Relaxed structures from a DFT study of a free-standing (-101) film of 8 cation layers cut from monoclinic (P21/c) Hf0.5Zr0.5O2; Hf and Zr in alternate planes, 1×2 cell, bare

They can include metastable forms, forms that only their symmetry keeps from distorting, and reference structures, such as a clean host or a free molecule. Many lattices were held, and may come from another functional. Learned potentials proposed many of the starting structures, and made any amorphous part.

A film (16 Hf, 64 O and 16 Zr atoms), relaxed in r2SCAN+rVV10:
96
Lattice="5.2088 0 0 0 13.4523 0 0 0 29.2" pbc="T T F"
O 5.148 2.791 7.015
O 5.148 9.517 7.015
O 1.271 5.9 7.671
O 1.271 12.626 7.671
O 4.009 6.21 7.948
O 4.009 12.936 7.948
Hf 0.183 1.052 7.976
Hf 0.183 7.778 7.976
Zr 5.185 4.451 8.117
Zr 5.185 11.177 8.117
O 2.05 1.342 8.704
O 2.05 8.068 8.704
Zr 2.504 6.028 9.424
Zr 2.504 12.754 9.424
O 4.701 1.873 9.583
O 1.423 4.055 9.556
O 4.701 8.599 9.583
O 1.423 10.781 9.556
O 3.892 4.382 9.783
O 3.892 11.108 9.783
Hf 2.812 2.524 10.147
Hf 2.811 9.25 10.147
O 0.633 6.222 10.518
O 0.633 12.948 10.518
O 3.116 0.496 10.965
O 3.116 7.222 10.965
Hf 0.216 4.322 11.441
Hf 0.216 11.048 11.441
O 1.273 2.393 11.57
O 1.273 9.119 11.57
Zr 4.989 0.839 11.836
Zr 4.989 7.565 11.836
O 3.963 2.846 11.914
O 3.963 9.572 11.914
O 1.848 4.59 12.609
O 1.848 11.316 12.609
O 4.472 5.591 12.668
O 4.472 12.317 12.668
Zr 2.4 2.578 13.415
Zr 2.4 9.304 13.415
O 1.323 0.623 13.469
O 1.323 7.349 13.469
O 3.858 1.065 13.777
O 3.858 7.791 13.777
Hf 2.799 5.881 13.882
Hf 2.799 12.607 13.882
O 0.715 2.821 14.566
O 3.319 3.918 14.633
O 0.715 9.547 14.566
O 3.319 10.644 14.633
Hf 0.195 0.858 15.318
Hf 0.195 7.584 15.318
O 1.253 5.675 15.423
O 1.253 12.401 15.423
O 3.927 6.116 15.731
O 3.927 12.842 15.731
Zr 5.004 4.161 15.785
Zr 5.004 10.887 15.785
O 1.867 1.149 16.531
O 1.867 7.875 16.531
O 4.452 2.149 16.59
O 4.452 8.876 16.59
O 1.358 3.895 17.286
O 1.358 10.622 17.286
Zr 2.384 5.901 17.364
Zr 2.384 12.627 17.364
O 3.877 4.347 17.63
O 3.877 11.073 17.63
Hf 2.82 2.419 17.758
Hf 2.82 9.145 17.758
O 0.511 6.246 18.234
O 0.511 12.973 18.234
O 3.236 0.519 18.682
O 3.236 7.246 18.682
Hf 0.206 4.219 19.053
Hf 0.206 10.946 19.053
O 1.287 2.362 19.417
O 1.287 9.088 19.417
O 4.027 2.688 19.643
O 2.096 4.869 19.617
O 4.027 9.414 19.643
O 2.096 11.595 19.617
Zr 5.108 0.716 19.776
Zr 5.108 7.443 19.776
O 4.654 5.401 20.496
O 4.654 12.128 20.496
Zr 2.58 2.295 21.082
Zr 2.58 9.021 21.082
Hf 2.786 5.692 21.223
Hf 2.786 12.419 21.223
O 1.404 0.535 21.252
O 1.404 7.261 21.252
O 3.874 0.844 21.528
O 3.874 7.57 21.528
O 2.544 3.954 22.185
O 2.544 10.68 22.185

A film (16 Hf, 64 O and 16 Zr atoms), relaxed in r2SCAN+rVV10:
96
Lattice="5.2088 0 0 0 13.4523 0 0 0 29.2" pbc="T T F"
O 5.103 2.863 7.022
O 5.103 9.59 7.022
O 1.247 5.909 7.673
O 1.247 12.635 7.673
Zr 0.146 1.087 7.948
O 3.981 6.203 7.942
Zr 0.146 7.813 7.948
O 3.981 12.929 7.943
Hf 5.155 4.487 8.146
Hf 5.155 11.213 8.146
O 2.033 1.356 8.692
O 2.033 8.083 8.692
Zr 2.471 6.039 9.415
Zr 2.471 12.765 9.415
O 4.676 1.875 9.58
O 1.387 4.062 9.555
O 4.676 8.601 9.58
O 1.387 10.788 9.555
O 3.862 4.387 9.781
O 3.862 11.113 9.781
Hf 2.78 2.533 10.143
Hf 2.78 9.26 10.143
O 0.603 6.225 10.521
O 0.603 12.951 10.521
O 3.086 0.507 10.959
O 3.086 7.233 10.959
Hf 0.187 4.327 11.446
Hf 0.187 11.053 11.446
O 1.243 2.398 11.567
O 1.243 9.125 11.567
Zr 4.958 0.844 11.833
Zr 4.958 7.57 11.833
O 3.933 2.852 11.912
O 3.934 9.578 11.912
O 1.817 4.594 12.613
O 1.817 11.32 12.613
O 4.439 5.597 12.668
O 4.439 12.323 12.668
Zr 2.37 2.581 13.414
Zr 2.37 9.308 13.414
O 1.294 0.627 13.468
O 1.294 7.353 13.468
O 3.828 1.07 13.777
O 3.828 7.796 13.777
Hf 2.77 5.886 13.884
Hf 2.77 12.612 13.884
O 0.686 2.825 14.566
O 3.29 3.921 14.633
O 0.686 9.551 14.566
O 3.29 10.647 14.633
Hf 0.165 0.861 15.316
Hf 0.165 7.587 15.316
O 1.223 5.677 15.423
O 1.223 12.403 15.423
O 3.898 6.12 15.731
O 3.898 12.846 15.731
Zr 4.975 4.164 15.785
Zr 4.975 10.89 15.785
O 1.835 1.151 16.531
O 1.835 7.877 16.531
O 4.422 2.153 16.587
O 4.422 8.879 16.587
O 1.329 3.896 17.288
O 1.329 10.623 17.288
Zr 2.353 5.904 17.367
Zr 2.353 12.63 17.367
O 3.848 4.349 17.632
O 3.848 11.075 17.632
Hf 2.791 2.421 17.754
Hf 2.791 9.147 17.754
O 0.482 6.242 18.241
O 0.482 12.968 18.241
O 3.208 0.524 18.678
O 3.208 7.25 18.678
Hf 0.176 4.216 19.056
Hf 0.176 10.942 19.056
O 1.258 2.363 19.419
O 1.258 9.089 19.419
O 3.991 2.687 19.645
O 2.072 4.874 19.619
O 3.991 9.414 19.645
O 2.072 11.6 19.619
Zr 5.075 0.712 19.785
Zr 5.075 7.438 19.785
O 4.637 5.393 20.508
O 4.638 12.119 20.508
Hf 2.55 2.261 21.055
Hf 2.55 8.987 21.055
O 1.377 0.545 21.256
Zr 2.751 5.661 21.252
O 1.377 7.271 21.256
Zr 2.751 12.387 21.252
O 3.852 0.84 21.527
O 3.852 7.566 21.527
O 2.498 3.885 22.178
O 2.498 10.611 22.178

A film (16 Hf, 64 O and 16 Zr atoms), relaxed in r2SCAN+rVV10:
96
Lattice="5.2088 0 0 0 13.4523 0 0 0 29.7" pbc="T T F"
O 0.232 2.871 6.98
O 4.927 9.541 7.273
O 1.276 12.653 7.825
O 3.607 5.799 7.938
Hf 0.204 1.139 7.971
Hf 4.639 7.742 8.143
O 0.815 6.179 8.203
O 4.021 13.015 8.162
Zr 4.989 4.323 8.328
Zr 5.179 11.207 8.322
O 2.66 8.093 8.729
O 1.852 1.362 9.026
O 4.435 2.321 9.216
Zr 2.342 6.058 9.647
Zr 2.481 12.803 9.596
O 1.33 4.07 9.766
O 1.437 10.808 9.76
O 4.919 8.527 9.884
O 3.919 11.12 9.984
O 3.806 4.541 10.178
Hf 2.774 2.612 10.365
Hf 2.852 9.257 10.365
O 0.723 12.983 10.859
O 3.319 0.597 10.987
O 0.704 6.207 10.961
O 3.116 7.266 11.166
Hf 0.175 4.332 11.71
Hf 0.247 11.069 11.672
O 1.229 2.359 11.808
O 1.314 9.154 11.813
O 3.942 2.801 12.131
Zr 4.981 7.586 12.081
O 3.978 9.604 12.13
Zr 4.986 0.813 12.197
O 1.815 4.541 12.915
O 1.807 11.326 12.933
O 4.414 12.316 12.894
O 4.43 5.587 12.951
Zr 2.377 2.576 13.68
O 1.325 7.356 13.727
Zr 2.398 9.315 13.66
O 1.332 0.609 13.776
O 3.855 7.808 14.023
O 3.853 1.053 14.07
Hf 2.786 5.873 14.13
Hf 2.802 12.582 14.205
O 0.714 2.801 14.867
O 3.318 3.899 14.907
O 0.744 9.541 14.866
O 3.354 10.634 14.889
Hf 0.199 0.839 15.638
Hf 0.186 7.593 15.555
O 1.232 5.665 15.688
O 1.255 12.369 15.729
O 3.922 6.111 15.977
O 3.933 12.818 16.035
Zr 4.987 4.142 16.076
Zr 5 10.861 16.099
O 1.863 1.127 16.82
O 1.816 7.85 16.841
O 4.405 8.848 16.838
O 4.452 2.151 16.882
O 1.366 3.914 17.606
Zr 2.391 5.9 17.56
O 1.34 10.563 17.606
Zr 2.364 12.593 17.687
O 3.863 4.365 17.932
O 3.861 11.024 17.943
Hf 2.808 2.396 18.054
Hf 2.816 9.1 18.074
O 0.484 12.927 18.514
O 0.668 6.156 18.702
O 3.245 0.492 18.937
O 3.295 7.178 18.916
Hf 0.212 4.161 19.38
Hf 0.19 10.916 19.375
O 1.256 2.257 19.623
O 1.28 9.044 19.762
O 4.004 2.669 19.922
O 2.074 11.612 19.903
O 4.004 9.361 19.967
Zr 5.079 0.696 20.074
Zr 5.088 7.383 20.138
O 1.977 4.501 20.362
O 4.552 5.364 20.782
O 4.625 12.107 20.805
Zr 2.532 2.383 21.383
Zr 2.567 8.977 21.423
Hf 2.747 12.442 21.519
O 1.371 0.568 21.562
O 1.414 7.175 21.593
Hf 2.813 5.609 21.727
O 3.82 0.868 21.774
O 3.879 7.542 21.899
O 2.505 10.674 22.461
O 2.761 3.872 22.72
